Relaxed structures from a DFT study of a vacancy of Mo in free-standing monolayer MoS2 (2H) under 4% biaxial tension

They can include metastable forms and reference structures, such as a clean host or a free molecule. Learned potentials proposed many of the starting structures, and made any amorphous part.

A slab (Mo35S72, charge +2, net moment 2 μB), relaxed in HSE06:
107
Lattice="19.6581 0 0 -9.829 17.0244 0 0 0 19" pbc="T T F"
S 3.376 1.943 7.982
S 6.604 1.905 7.989
S 9.826 1.896 7.984
S 13.049 1.906 7.988
S 16.277 1.946 7.98
S 8.201 4.737 7.988
S 11.452 4.737 7.988
S -1.69 4.837 7.959
S 1.685 4.839 7.959
S 4.951 4.771 7.988
S 14.702 4.772 7.988
S -3.29 7.605 7.979
S -0.002 7.587 7.995
S 3.285 7.605 7.979
S 6.553 7.565 7.985
S 9.827 7.551 7.986
S 13.1 7.565 7.985
S 8.166 10.347 7.992
S 11.489 10.347 7.992
S -4.887 10.376 7.976
S -1.634 10.407 7.984
S 1.629 10.407 7.983
S 4.883 10.376 7.975
S -6.505 13.145 7.962
S 6.5 13.145 7.961
S 9.83 13.094 7.964
S -3.265 13.228 7.995
S -0.003 13.233 7.983
S 3.26 13.228 7.995
S -4.804 16.06 7.963
S -1.605 16.069 7.98
S 1.6 16.069 7.98
S 4.8 16.061 7.963
S -0.001 1.839 8.46
S -8.255 16.108 8.462
S 8.247 16.106 8.457
Mo 3.54 0.039 9.499
Mo 9.827 0 9.501
Mo 16.116 0.043 9.497
Mo 8.214 2.846 9.502
Mo 11.44 2.846 9.501
Mo 4.978 2.878 9.501
Mo 14.675 2.879 9.501
Mo 1.81 3.057 9.499
Mo 17.842 3.054 9.499
Mo -3.315 5.741 9.501
Mo -0.002 5.695 9.5
Mo 3.31 5.741 9.501
Mo 6.569 5.691 9.502
Mo 9.827 5.676 9.502
Mo 13.084 5.691 9.502
Mo -4.915 8.515 9.501
Mo -1.646 8.529 9.501
Mo 1.642 8.529 9.501
Mo 4.91 8.515 9.501
Mo 8.185 8.482 9.502
Mo 11.469 8.482 9.502
Mo -6.503 11.287 9.501
Mo -3.268 11.333 9.501
Mo -0.002 11.349 9.5
Mo 3.264 11.333 9.5
Mo 6.5 11.288 9.5
Mo 9.828 11.26 9.501
Mo 8.14 13.917 9.497
Mo 11.515 13.918 9.499
Mo -4.904 14.173 9.5
Mo -1.623 14.182 9.5
Mo 1.618 14.182 9.5
Mo 4.899 14.174 9.498
Mo -3.208 17.021 9.501
Mo 3.204 17.023 9.5
S -0.001 1.831 10.524
S -8.261 16.112 10.522
S 8.255 16.111 10.519
S 3.373 1.942 11.017
S 6.604 1.904 11.013
S 9.827 1.895 11.019
S 13.05 1.904 11.013
S 16.279 1.943 11.017
S 8.201 4.737 11.015
S 11.452 4.736 11.015
S -1.69 4.836 11.04
S 1.685 4.838 11.041
S 4.95 4.771 11.014
S 14.703 4.771 11.014
S -3.29 7.605 11.023
S -0.002 7.587 11.006
S 3.285 7.605 11.023
S 6.553 7.565 11.018
S 9.827 7.551 11.017
S 13.1 7.565 11.018
S 8.166 10.349 11.01
S 11.489 10.348 11.01
S -4.887 10.377 11.026
S -1.634 10.407 11.017
S 1.63 10.407 11.017
S 4.883 10.377 11.026
S -6.506 13.147 11.037
S 6.501 13.148 11.035
S 9.829 13.098 11.033
S -3.266 13.229 11.005
S -0.002 13.234 11.017
S 3.261 13.229 11.004
S -4.805 16.06 11.036
S -1.605 16.068 11.021
S 1.601 16.069 11.021
S 4.802 16.061 11.034

A slab (Mo35S72, charge +1, net moment 3 μB), relaxed in HSE06:
107
Lattice="19.6581 0 0 -9.829 17.0244 0 0 0 19" pbc="T T F"
S 7.885 15.983 7.937
S 3.312 1.85 8.032
S 6.573 1.902 7.99
S 9.828 1.9 7.987
S 13.075 1.898 7.984
S 16.337 1.879 7.971
S 4.927 4.737 7.999
S 8.197 4.744 7.989
S 11.461 4.746 7.989
S 14.727 4.749 7.988
S -1.662 4.801 7.957
S 1.665 4.79 7.968
S -3.288 7.589 7.985
S -0.001 7.572 7.992
S 3.283 7.581 7.979
S 6.563 7.579 7.984
S 9.833 7.588 7.99
S 13.096 7.585 7.995
S -4.899 10.39 7.997
S -1.633 10.389 7.985
S 1.626 10.388 7.977
S 4.894 10.387 7.973
S 8.206 10.43 7.983
S 11.463 10.433 8
S -6.449 13.171 7.996
S -3.228 13.207 7.983
S -0.002 13.217 7.98
S 3.222 13.208 7.969
S 6.473 13.203 7.977
S 9.817 13.34 8.025
S -7.956 15.934 7.998
S -4.81 16.042 7.996
S 4.76 16.031 7.966
S -1.604 16.063 7.978
S 1.601 16.065 7.978
S 0.01 1.644 8.483
Mo 6.399 16.947 9.435
Mo 4.946 2.842 9.51
Mo 14.712 2.842 9.484
Mo 8.202 2.85 9.495
Mo 11.456 2.85 9.494
Mo 1.749 2.988 9.511
Mo 17.909 2.987 9.487
Mo -3.293 5.714 9.495
Mo 0 5.685 9.497
Mo 3.292 5.714 9.5
Mo 6.564 5.691 9.495
Mo 9.829 5.694 9.495
Mo 13.094 5.691 9.496
Mo -4.915 8.515 9.505
Mo -1.643 8.514 9.498
Mo 1.643 8.514 9.494
Mo 4.915 8.515 9.488
Mo 8.196 8.535 9.491
Mo 11.462 8.535 9.502
Mo -6.524 11.321 9.515
Mo -3.252 11.33 9.504
Mo 0 11.332 9.495
Mo 3.252 11.331 9.487
Mo 6.523 11.321 9.479
Mo 9.829 11.395 9.498
Mo -4.825 14.145 9.506
Mo 4.825 14.145 9.484
Mo -8.036 14.182 9.47
Mo -1.613 14.167 9.495
Mo 1.613 14.168 9.492
Mo 8.037 14.182 9.531
Mo -3.203 17.018 9.493
Mo 0 17.022 9.494
Mo 3.203 17.018 9.495
Mo -6.399 16.946 9.561
S -0.011 1.65 10.526
S 3.323 1.879 11.025
S 6.585 1.897 11.007
S 9.83 1.899 11.002
S 13.083 1.901 11
S 16.343 1.85 10.965
S 4.932 4.749 11.005
S 8.197 4.744 11.002
S 11.46 4.743 11.002
S 14.729 4.737 10.995
S -1.666 4.792 11.028
S 1.662 4.803 11.039
S -3.283 7.582 11.014
S 0.001 7.573 11.001
S 3.287 7.591 11.008
S 6.561 7.584 10.998
S 9.824 7.586 11.002
S 13.095 7.578 11.008
S -4.892 10.387 11.02
S -1.625 10.389 11.013
S 1.632 10.391 11.006
S 4.897 10.39 10.996
S 8.194 10.432 10.994
S 11.452 10.429 11.012
S -6.469 13.202 11.019
S -3.22 13.208 11.021
S 0.002 13.218 11.008
S 3.227 13.208 11.007
S 6.445 13.171 11
S 9.84 13.338 10.974
S 7.954 15.935 11.003
S -4.756 16.03 11.026
S 4.808 16.041 10.996
S -1.6 16.064 11.01
S 1.603 16.063 11.01
S -7.878 15.985 11.063

A slab (Mo35S72, charge +1, net moment 1 μB), relaxed in HSE06:
107
Lattice="19.6581 0 0 -9.829 17.0244 0 0 0 19" pbc="T T F"
S 3.367 1.942 7.986
S 6.612 1.908 7.991
S 9.847 1.898 7.986
S 13.089 1.894 7.986
S 16.344 1.856 8.005
S 8.216 4.744 7.988
S 11.472 4.735 7.988
S 14.732 4.741 7.993
S -1.673 4.836 7.954
S 1.681 4.828 7.968
S 4.958 4.772 7.991
S -3.287 7.599 7.979
S 0 7.59 7.994
S 3.29 7.602 7.981
S 6.568 7.579 7.987
S 9.837 7.568 7.988
S 13.105 7.566 7.987
S -4.892 10.379 7.979
S -1.64 10.403 7.982
S 1.62 10.4 7.982
S 4.887 10.384 7.982
S 8.185 10.389 7.987
S 11.472 10.388 7.994
S -6.479 13.158 7.954
S -3.257 13.23 7.993
S -0.012 13.228 7.982
S 3.218 13.207 7.977
S 6.449 13.161 7.985
S 9.782 13.227 8.007
S 7.927 15.926 7.965
S 4.793 16.028 7.985
S -4.807 16.066 7.967
S -1.6 16.072 7.981
S 1.607 16.064 7.982
S -0.006 1.768 8.474
S -8.297 16.134 8.471
Mo 3.52 0.036 9.5
Mo 6.624 0.001 9.5
Mo 9.833 -0.001 9.5
Mo 11.47 2.843 9.5
Mo 14.718 2.837 9.5
Mo 4.98 2.875 9.5
Mo 8.227 2.851 9.5
Mo 1.79 3.028 9.5
Mo 17.88 3.047 9.5
Mo -3.297 5.734 9.5
Mo 0.006 5.703 9.5
Mo 3.313 5.735 9.5
Mo 6.583 5.699 9.5
Mo 9.843 5.683 9.5
Mo 13.103 5.682 9.5
Mo -4.912 8.514 9.5
Mo -1.647 8.527 9.5
Mo 1.642 8.528 9.5
Mo 4.916 8.516 9.5
Mo 8.198 8.511 9.5
Mo 11.472 8.506 9.5
Mo -6.512 11.303 9.5
Mo -3.268 11.335 9.5
Mo -0.012 11.343 9.5
Mo 3.245 11.332 9.5
Mo 6.512 11.299 9.5
Mo 9.816 11.328 9.5
Mo 11.581 13.964 9.5
Mo 4.824 14.134 9.5
Mo 8.036 14.123 9.501
Mo -4.888 14.178 9.5
Mo -1.624 14.182 9.5
Mo 1.607 14.169 9.5
Mo 6.419 16.922 9.499
Mo 3.212 17.014 9.5
S -0.006 1.77 10.529
S -8.298 16.135 10.527
S 3.367 1.941 11.014
S 6.612 1.908 11.01
S 9.848 1.898 11.014
S 13.089 1.894 11.013
S 16.344 1.856 10.993
S 8.216 4.744 11.013
S 11.473 4.735 11.012
S 14.732 4.741 11.006
S -1.673 4.836 11.045
S 1.681 4.828 11.033
S 4.958 4.772 11.01
S -3.287 7.599 11.02
S 0 7.59 11.006
S 3.289 7.602 11.019
S 6.567 7.579 11.014
S 9.837 7.568 11.012
S 13.105 7.566 11.013
S -4.892 10.379 11.02
S -1.64 10.403 11.017
S 1.62 10.4 11.017
S 4.887 10.384 11.018
S 8.185 10.389 11.013
S 11.472 10.388 11.007
S -6.479 13.158 11.046
S -3.257 13.23 11.006
S -0.012 13.227 11.017
S 3.218 13.207 11.022
S 6.449 13.161 11.015
S 9.783 13.227 10.994
S 7.927 15.925 11.036
S 4.793 16.028 11.015
S -4.807 16.066 11.033
S -1.6 16.072 11.019
S 1.607 16.064 11.018

A slab (Mo35S72, net moment 2 μB), relaxed in HSE06:
107
Lattice="19.6581 0 0 -9.829 17.0244 0 0 0 19" pbc="T T F"
S 3.382 1.949 7.971
S 6.61 1.9 7.995
S 9.845 1.895 7.989
S 13.09 1.892 7.987
S 16.351 1.852 8.007
S 8.213 4.742 7.989
S 11.473 4.734 7.99
S 14.736 4.738 7.995
S -1.664 4.834 7.955
S 1.686 4.811 7.967
S 4.951 4.773 7.996
S -3.284 7.598 7.982
S 0.003 7.585 7.995
S 3.284 7.602 7.979
S 6.564 7.579 7.989
S 9.836 7.57 7.99
S 13.105 7.567 7.989
S -4.892 10.383 7.982
S -1.639 10.404 7.983
S 1.619 10.4 7.984
S 4.883 10.382 7.983
S 8.184 10.392 7.988
S 11.471 10.395 7.995
S -6.476 13.169 7.954
S -3.259 13.235 7.995
S -0.013 13.227 7.984
S 3.216 13.206 7.978
S 6.445 13.159 7.987
S 9.781 13.236 8.008
S 7.919 15.92 7.962
S 4.79 16.027 7.987
S -4.82 16.079 7.966
S -1.603 16.068 7.979
S 1.604 16.062 7.983
S -0.002 1.759 8.476
S -8.315 16.149 8.478
Mo 3.505 0.073 9.5
Mo 11.471 2.841 9.5
Mo 14.721 2.832 9.5
Mo 4.983 2.875 9.5
Mo 8.226 2.851 9.5
Mo 1.82 2.997 9.5
Mo 17.891 3.047 9.499
Mo -3.292 5.731 9.5
Mo 0.011 5.699 9.5
Mo 3.301 5.743 9.5
Mo 6.582 5.698 9.5
Mo 9.842 5.683 9.5
Mo 13.105 5.682 9.5
Mo -4.911 8.515 9.5
Mo -1.644 8.527 9.5
Mo 1.643 8.527 9.501
Mo 4.911 8.516 9.501
Mo 8.196 8.514 9.5
Mo 11.472 8.509 9.5
Mo -6.512 11.311 9.5
Mo -3.267 11.338 9.5
Mo -0.012 11.343 9.501
Mo 3.243 11.332 9.501
Mo 6.508 11.298 9.5
Mo 9.814 11.334 9.5
Mo 11.586 13.974 9.5
Mo 4.821 14.133 9.5
Mo 8.032 14.121 9.5
Mo -4.889 14.185 9.5
Mo -1.623 14.183 9.501
Mo 1.606 14.167 9.501
Mo 6.417 16.92 9.5
Mo -3.205 17.011 9.5
Mo 0.001 17.019 9.5
Mo 3.21 17.012 9.5
S -0.002 1.759 10.524
S -8.314 16.148 10.523
S 3.382 1.949 11.029
S 6.61 1.9 11.005
S 9.845 1.896 11.012
S 13.091 1.892 11.013
S 16.351 1.852 10.993
S 8.214 4.742 11.012
S 11.473 4.734 11.01
S 14.736 4.738 11.005
S -1.664 4.834 11.045
S 1.686 4.811 11.033
S 4.951 4.773 11.005
S -3.284 7.598 11.018
S 0.003 7.585 11.006
S 3.284 7.602 11.022
S 6.564 7.579 11.012
S 9.836 7.57 11.01
S 13.105 7.567 11.011
S -4.892 10.383 11.019
S -1.64 10.403 11.018
S 1.619 10.4 11.018
S 4.883 10.382 11.018
S 8.184 10.392 11.013
S 11.471 10.395 11.005
S -6.476 13.169 11.046
S -3.259 13.235 11.006
S -0.013 13.227 11.018
S 3.216 13.206 11.023
S 6.446 13.159 11.014
S 9.782 13.236 10.993
S 7.918 15.92 11.039
S 4.79 16.027 11.014
S -4.82 16.079 11.034
S -1.603 16.068 11.022
S 1.604 16.062 11.018

A slab (Mo35S72), relaxed in HSE06:
107
Lattice="19.6581 0 0 -9.829 17.0244 0 0 0 19" pbc="T T F"
S 6.615 1.9 7.994
S 9.844 1.892 7.988
S 13.08 1.884 7.983
S 16.335 1.888 7.988
S 3.397 1.962 7.965
S 8.212 4.742 7.987
S 11.47 4.733 7.988
S 14.728 4.738 7.996
S -1.671 4.794 7.973
S 1.69 4.8 7.968
S 4.952 4.78 7.994
S -3.286 7.59 7.981
S -0.003 7.568 7.996
S 3.28 7.603 7.976
S 6.56 7.581 7.988
S 9.833 7.568 7.988
S 13.102 7.566 7.987
S -4.9 10.385 7.981
S -1.647 10.4 7.984
S 1.616 10.398 7.984
S 4.881 10.389 7.981
S 8.171 10.387 7.984
S 11.467 10.388 7.997
S -6.514 13.182 7.973
S -3.277 13.238 7.996
S -0.017 13.225 7.984
S 3.227 13.213 7.977
S 6.468 13.173 7.987
S 9.802 13.204 7.989
S 4.812 16.04 7.987
S 7.981 15.958 7.999
S -4.828 16.089 7.968
S -1.605 16.064 7.976
S 1.608 16.058 7.981
S 0.019 1.755 8.476
S -8.302 16.165 8.476
Mo 3.505 0.102 9.5
Mo 11.469 2.839 9.498
Mo 14.709 2.827 9.498
Mo 4.989 2.881 9.5
Mo 8.228 2.852 9.499
Mo 1.841 2.986 9.5
Mo 17.857 2.975 9.499
Mo -3.293 5.721 9.499
Mo 0.007 5.675 9.499
Mo 3.299 5.745 9.499
Mo 6.583 5.701 9.499
Mo 9.838 5.681 9.499
Mo 13.099 5.682 9.499
Mo -4.915 8.513 9.499
Mo -1.649 8.519 9.499
Mo 1.637 8.521 9.499
Mo 4.905 8.519 9.499
Mo 8.193 8.515 9.499
Mo 11.47 8.504 9.499
Mo -6.522 11.314 9.5
Mo -3.276 11.338 9.499
Mo -0.018 11.34 9.499
Mo 3.244 11.337 9.498
Mo 6.509 11.301 9.498
Mo 9.802 11.326 9.499
Mo 11.505 13.98 9.499
Mo 4.836 14.142 9.498
Mo 8.078 14.138 9.499
Mo -4.911 14.194 9.5
Mo -1.632 14.183 9.499
Mo 1.61 14.166 9.498
Mo -3.205 17.01 9.499
Mo 0.001 17.014 9.498
Mo 3.211 17.012 9.498
Mo 6.453 16.953 9.498
S 0.018 1.755 10.523
S -8.303 16.165 10.523
S 6.616 1.9 11.004
S 9.845 1.892 11.009
S 13.08 1.883 11.013
S 16.335 1.887 11.008
S 3.397 1.962 11.035
S 8.212 4.742 11.011
S 11.47 4.733 11.009
S 14.728 4.737 11.002
S -1.672 4.793 11.025
S 1.69 4.801 11.032
S 4.952 4.78 11.004
S -3.286 7.59 11.018
S -0.003 7.568 11.002
S 3.28 7.604 11.022
S 6.56 7.581 11.01
S 9.833 7.568 11.01
S 13.102 7.565 11.012
S -4.9 10.385 11.018
S -1.646 10.4 11.014
S 1.616 10.398 11.013
S 4.881 10.389 11.016
S 8.17 10.387 11.014
S 11.466 10.388 11.002
S -6.514 13.182 11.026
S -3.277 13.238 11.002
S -0.016 13.226 11.013
S 3.227 13.213 11.02
S 6.467 13.173 11.009
S 9.802 13.205 11.009
S 4.812 16.04 11.009
S 7.981 15.959 10.997
S -4.828 16.088 11.032
S -1.604 16.064 11.021
S 1.608 16.058 11.015

A slab (Mo35S72, charge +1, net moment 1 μB), relaxed in HSE06:
107
Lattice="19.6581 0 0 -9.829 17.0244 0 0 0 19" pbc="T T F"
S 3.371 1.945 7.983
S 6.606 1.904 7.989
S 9.832 1.895 7.987
S 13.054 1.897 7.996
S 16.269 1.954 7.971
S 8.205 4.738 7.99
S 11.458 4.737 7.989
S -1.691 4.83 7.963
S 1.678 4.843 7.963
S 4.951 4.77 7.989
S 14.713 4.774 7.994
S -3.283 7.609 7.978
S -0.003 7.591 7.996
S 3.285 7.606 7.981
S 6.556 7.568 7.986
S 9.831 7.555 7.989
S 13.106 7.567 7.988
S -4.882 10.378 7.977
S -1.631 10.409 7.986
S 1.63 10.409 7.985
S 4.883 10.381 7.979
S 8.169 10.357 7.995
S 11.492 10.355 7.993
S -6.495 13.148 7.961
S 9.828 13.11 7.97
S -3.259 13.229 7.995
S -0.001 13.234 7.985
S 3.261 13.233 7.998
S 6.492 13.155 7.965
S -4.798 16.058 7.962
S -1.601 16.068 7.982
S 1.601 16.064 7.979
S 4.807 16.07 7.966
S -0.002 1.828 8.468
S -8.253 16.11 8.468
S 8.267 16.122 8.477
Mo 3.545 0.036 9.498
Mo 16.127 0.074 9.502
Mo 8.215 2.846 9.501
Mo 11.444 2.848 9.503
Mo 4.979 2.876 9.5
Mo 14.676 2.879 9.502
Mo 17.821 3.026 9.5
Mo 1.804 3.053 9.499
Mo -0.002 5.703 9.501
Mo 3.309 5.741 9.5
Mo 6.571 5.693 9.501
Mo 9.832 5.677 9.502
Mo 13.088 5.692 9.502
Mo -3.301 5.754 9.502
Mo -4.908 8.518 9.502
Mo -1.645 8.532 9.502
Mo 1.641 8.532 9.502
Mo 4.912 8.517 9.501
Mo 8.188 8.487 9.502
Mo 11.473 8.488 9.502
Mo -6.498 11.291 9.501
Mo -3.264 11.336 9.502
Mo 3.262 11.335 9.502
Mo 6.499 11.295 9.502
Mo 9.832 11.27 9.501
Mo -0.001 11.351 9.502
Mo 8.129 13.929 9.501
Mo 11.532 13.923 9.499
Mo -4.895 14.173 9.5
Mo -1.622 14.181 9.502
Mo 1.617 14.183 9.503
Mo 4.896 14.177 9.502
Mo -3.205 17.021 9.5
Mo 0.001 17.021 9.502
Mo 3.2 17.007 9.503
S -0.002 1.826 10.527
S -8.254 16.111 10.525
S 8.267 16.122 10.527
S 3.37 1.944 11.014
S 6.605 1.904 11.012
S 9.831 1.895 11.017
S 13.054 1.897 11.009
S 16.27 1.955 11.032
S 8.204 4.738 11.013
S 11.458 4.737 11.016
S -1.69 4.829 11.039
S 1.679 4.841 11.036
S 4.95 4.769 11.012
S 14.714 4.775 11.01
S -3.283 7.609 11.026
S -0.002 7.589 11.007
S 3.285 7.605 11.021
S 6.556 7.568 11.017
S 9.831 7.555 11.015
S 13.106 7.567 11.017
S -4.883 10.379 11.026
S -1.632 10.409 11.018
S 1.63 10.409 11.019
S 4.884 10.38 11.025
S 8.17 10.357 11.008
S 11.492 10.355 11.01
S -6.496 13.149 11.039
S 9.83 13.111 11.03
S -3.261 13.23 11.007
S -0.002 13.234 11.019
S 3.261 13.233 11.007
S 6.494 13.155 11.038
S -4.8 16.059 11.037
S -1.603 16.068 11.021
S 1.6 16.065 11.026
S 4.808 16.071 11.038

A slab (Mo35S72, charge -2), relaxed in HSE06:
107
Lattice="19.6581 0 0 -9.829 17.0244 0 0 0 19" pbc="T T F"
S 3.37 1.946 7.968
S 6.601 1.895 7.996
S 9.842 1.891 7.991
S 13.089 1.881 7.993
S 16.337 1.856 8.001
S 8.21 4.741 7.991
S 11.478 4.733 7.993
S 14.752 4.741 8.004
S -1.663 4.812 7.953
S 1.674 4.795 7.971
S 4.941 4.77 7.997
S -3.274 7.603 7.979
S 0 7.578 7.995
S 3.276 7.598 7.98
S 6.558 7.578 7.991
S 9.838 7.574 7.993
S 13.112 7.57 7.992
S -4.883 10.388 7.979
S -1.636 10.405 7.984
S 1.618 10.4 7.985
S 4.879 10.388 7.983
S 8.174 10.395 7.993
S 11.481 10.406 8.003
S -6.494 13.179 7.953
S -3.267 13.236 7.994
S -0.014 13.227 7.984
S 3.227 13.213 7.983
S 6.47 13.179 7.99
S 9.775 13.22 8
S 4.819 16.038 7.99
S 7.993 15.965 7.991
S -4.84 16.077 7.97
S -1.611 16.063 7.98
S 1.606 16.056 7.983
S -0.018 1.74 8.485
S -8.329 16.139 8.482
Mo 3.483 0.083 9.499
Mo 8.22 2.847 9.499
Mo 11.469 2.838 9.5
Mo 14.724 2.826 9.5
Mo 4.971 2.87 9.499
Mo 1.813 2.975 9.5
Mo 17.864 3.024 9.501
Mo -3.266 5.744 9.5
Mo 0.004 5.691 9.5
Mo 3.29 5.737 9.5
Mo 6.575 5.695 9.5
Mo 9.842 5.683 9.5
Mo 13.111 5.682 9.5
Mo -4.9 8.521 9.5
Mo -1.642 8.529 9.5
Mo 1.637 8.525 9.5
Mo 4.903 8.516 9.5
Mo 8.192 8.514 9.5
Mo 11.476 8.514 9.5
Mo -6.488 11.324 9.5
Mo -3.264 11.339 9.499
Mo -0.011 11.344 9.5
Mo 3.242 11.332 9.5
Mo 6.498 11.308 9.5
Mo 9.809 11.339 9.5
Mo 11.548 13.96 9.5
Mo 4.84 14.144 9.501
Mo 8.084 14.114 9.5
Mo -4.899 14.183 9.499
Mo -1.628 14.18 9.499
Mo 1.606 14.166 9.5
Mo -3.216 17.005 9.499
Mo -0.002 17.013 9.5
Mo 3.213 16.999 9.501
Mo 6.436 16.967 9.5
S -0.016 1.743 10.519
S -8.331 16.141 10.515
S 3.37 1.945 11.03
S 6.601 1.895 11.002
S 9.842 1.891 11.009
S 13.089 1.882 11.008
S 16.337 1.856 11
S 8.21 4.74 11.008
S 11.478 4.733 11.007
S 14.752 4.741 10.996
S -1.663 4.813 11.047
S 1.674 4.795 11.028
S 4.941 4.769 11.002
S -3.274 7.603 11.02
S 0 7.578 11.005
S 3.276 7.598 11.019
S 6.558 7.578 11.009
S 9.838 7.574 11.007
S 13.112 7.571 11.008
S -4.883 10.389 11.02
S -1.636 10.405 11.015
S 1.618 10.399 11.015
S 4.879 10.387 11.017
S 8.174 10.395 11.007
S 11.482 10.406 10.996
S -6.494 13.179 11.046
S -3.267 13.236 11.004
S -0.014 13.227 11.015
S 3.227 13.213 11.017
S 6.47 13.179 11.011
S 9.776 13.22 11
S 4.819 16.038 11.011
S 7.995 15.965 11.009
S -4.84 16.077 11.028
S -1.611 16.063 11.019
S 1.606 16.056 11.017

A slab (Mo35S72, charge +2, net moment 2 μB), relaxed in rev-vdW-DF2:
107
Lattice="19.7809 0 0 -9.8905 17.1308 0 0 0 19" pbc="T T F"
S -1.691 4.847 7.944
S 1.69 4.849 7.944
S -6.553 13.244 7.949
S 6.553 13.244 7.948
S 9.893 13.193 7.944
S -4.851 16.173 7.948
S 4.852 16.174 7.948
S 6.642 1.914 7.971
S 9.89 1.906 7.964
S 13.139 1.915 7.97
S 3.393 1.965 7.957
S 16.387 1.968 7.955
S 4.975 4.799 7.971
S 8.252 4.766 7.967
S 11.529 4.766 7.967
S 14.805 4.8 7.97
S -3.305 7.649 7.958
S 0 7.625 7.976
S 3.304 7.649 7.958
S 6.595 7.614 7.964
S 9.89 7.601 7.965
S 13.186 7.614 7.964
S -4.92 10.447 7.955
S 4.92 10.447 7.955
S 8.222 10.421 7.97
S 11.56 10.42 7.97
S -1.643 10.473 7.963
S 1.643 10.473 7.963
S -3.289 13.319 7.976
S 0 13.319 7.963
S 3.288 13.319 7.975
S -1.617 16.171 7.958
S 1.617 16.171 7.958
S 0.001 1.807 8.463
S -8.323 16.229 8.46
S 8.319 16.227 8.455
Mo 3.547 0.07 9.502
Mo 16.236 0.074 9.5
Mo 5.001 2.891 9.5
Mo 8.266 2.864 9.497
Mo 11.515 2.864 9.497
Mo 14.779 2.892 9.499
Mo 1.834 3.049 9.502
Mo 17.946 3.046 9.502
Mo 0 5.721 9.499
Mo 6.611 5.728 9.497
Mo 9.89 5.711 9.497
Mo 13.17 5.729 9.497
Mo -3.325 5.775 9.498
Mo 3.325 5.776 9.498
Mo 8.238 8.54 9.496
Mo 11.543 8.54 9.497
Mo -4.941 8.569 9.496
Mo -1.654 8.581 9.496
Mo 1.654 8.581 9.496
Mo 4.941 8.569 9.496
Mo 9.891 11.345 9.497
Mo -6.549 11.365 9.497
Mo -3.288 11.409 9.495
Mo 0 11.422 9.495
Mo 3.288 11.409 9.495
Mo 6.55 11.365 9.496
Mo 8.208 14.019 9.498
Mo 11.576 14.021 9.5
Mo -4.941 14.27 9.498
Mo -1.634 14.274 9.496
Mo 1.633 14.274 9.495
Mo 4.941 14.271 9.497
Mo -3.23 17.127 9.498
Mo 0 17.129 9.496
Mo 3.231 17.128 9.497
S 0.001 1.807 10.543
S -8.321 16.226 10.546
S 8.32 16.226 10.543
S 6.644 1.913 11.026
S 9.89 1.905 11.03
S 13.137 1.914 11.026
S 3.395 1.966 11.046
S 16.384 1.967 11.046
S 4.976 4.801 11.026
S 8.252 4.766 11.028
S 11.529 4.766 11.027
S 14.805 4.801 11.026
S 0 7.629 11.018
S 6.594 7.615 11.029
S 9.89 7.602 11.028
S 13.186 7.615 11.029
S -3.304 7.651 11.036
S 3.304 7.651 11.036
S -4.918 10.447 11.037
S 4.919 10.447 11.036
S 8.221 10.421 11.023
S 11.56 10.42 11.024
S -1.642 10.474 11.028
S 1.643 10.474 11.027
S -6.551 13.242 11.047
S 6.551 13.243 11.046
S -3.287 13.318 11.017
S 0 13.318 11.028
S 3.287 13.318 11.016
S -1.616 16.169 11.036
S 1.617 16.17 11.035
S 4.849 16.172 11.048
S -1.692 4.851 11.056
S 1.691 4.853 11.056
S 9.892 13.191 11.053
S -4.848 16.171 11.051

A slab (Mo35S72, charge +1, net moment 1 μB), relaxed in rev-vdW-DF2:
107
Lattice="19.7809 0 0 -9.8905 17.1308 0 0 0 19" pbc="T T F"
S 3.405 1.966 7.945
S 6.646 1.909 7.975
S 9.895 1.903 7.969
S 13.15 1.902 7.968
S 16.415 1.916 7.967
S -1.685 4.833 7.958
S 1.695 4.826 7.952
S 4.976 4.8 7.975
S 8.255 4.766 7.969
S 11.533 4.761 7.971
S 14.812 4.774 7.977
S -3.308 7.64 7.963
S -0.001 7.621 7.98
S 3.301 7.645 7.959
S 6.595 7.618 7.969
S 9.889 7.607 7.971
S 13.182 7.61 7.969
S -4.928 10.446 7.963
S 4.917 10.449 7.965
S 8.222 10.436 7.968
S 11.541 10.44 7.976
S -1.651 10.467 7.968
S 1.634 10.466 7.968
S -6.547 13.255 7.957
S -3.29 13.319 7.979
S -0.01 13.312 7.968
S 3.259 13.302 7.965
S 6.518 13.252 7.962
S 9.867 13.257 7.965
S -4.863 16.185 7.951
S -1.618 16.167 7.959
S 1.617 16.164 7.965
S 4.847 16.15 7.963
S 8.131 16.113 8.128
S -0.001 1.767 8.462
S -8.358 16.245 8.458
Mo 3.517 0.095 9.499
Mo 5.009 2.892 9.5
Mo 8.269 2.866 9.501
Mo 11.527 2.856 9.501
Mo 14.79 2.857 9.501
Mo 1.841 2.998 9.5
Mo 17.956 3.01 9.501
Mo 0.008 5.715 9.501
Mo 6.616 5.728 9.501
Mo 9.893 5.711 9.501
Mo 13.173 5.718 9.501
Mo -3.323 5.76 9.501
Mo 3.318 5.773 9.501
Mo 11.539 8.549 9.501
Mo -4.946 8.565 9.501
Mo -1.658 8.574 9.501
Mo 1.651 8.575 9.501
Mo 4.938 8.567 9.501
Mo 8.237 8.555 9.501
Mo -6.564 11.373 9.5
Mo -3.294 11.408 9.501
Mo -0.009 11.415 9.501
Mo 3.274 11.408 9.501
Mo 6.557 11.368 9.501
Mo 9.87 11.38 9.5
Mo 11.585 14.046 9.499
Mo 8.144 14.15 9.499
Mo 4.891 14.244 9.5
Mo -4.937 14.28 9.5
Mo -1.639 14.273 9.501
Mo 1.627 14.262 9.501
Mo -3.232 17.118 9.5
Mo -0.002 17.124 9.501
Mo 3.233 17.126 9.5
Mo 6.436 17.109 9.502
S -0.001 1.768 10.54
S -8.362 16.247 10.535
S 8.133 16.118 10.867
S 6.645 1.909 11.026
S 9.895 1.902 11.032
S 13.149 1.902 11.033
S 16.415 1.917 11.035
S -1.685 4.833 11.044
S 1.695 4.826 11.05
S 4.976 4.8 11.026
S 8.255 4.766 11.033
S 11.532 4.761 11.031
S 14.811 4.775 11.025
S -3.308 7.64 11.039
S -0.001 7.621 11.022
S 3.301 7.645 11.042
S 6.595 7.618 11.033
S 9.889 7.607 11.031
S 13.182 7.611 11.032
S -4.928 10.446 11.038
S 4.917 10.449 11.037
S 8.222 10.437 11.033
S 11.541 10.44 11.025
S -1.651 10.467 11.034
S 1.634 10.466 11.034
S -6.548 13.256 11.042
S -3.291 13.319 11.022
S -0.01 13.312 11.034
S 3.259 13.302 11.036
S 6.52 13.254 11.038
S 9.867 13.259 11.033
S 4.846 16.149 11.038
S -4.864 16.186 11.049
S -1.619 16.167 11.042
S 1.617 16.164 11.037
S 3.405 1.965 11.055
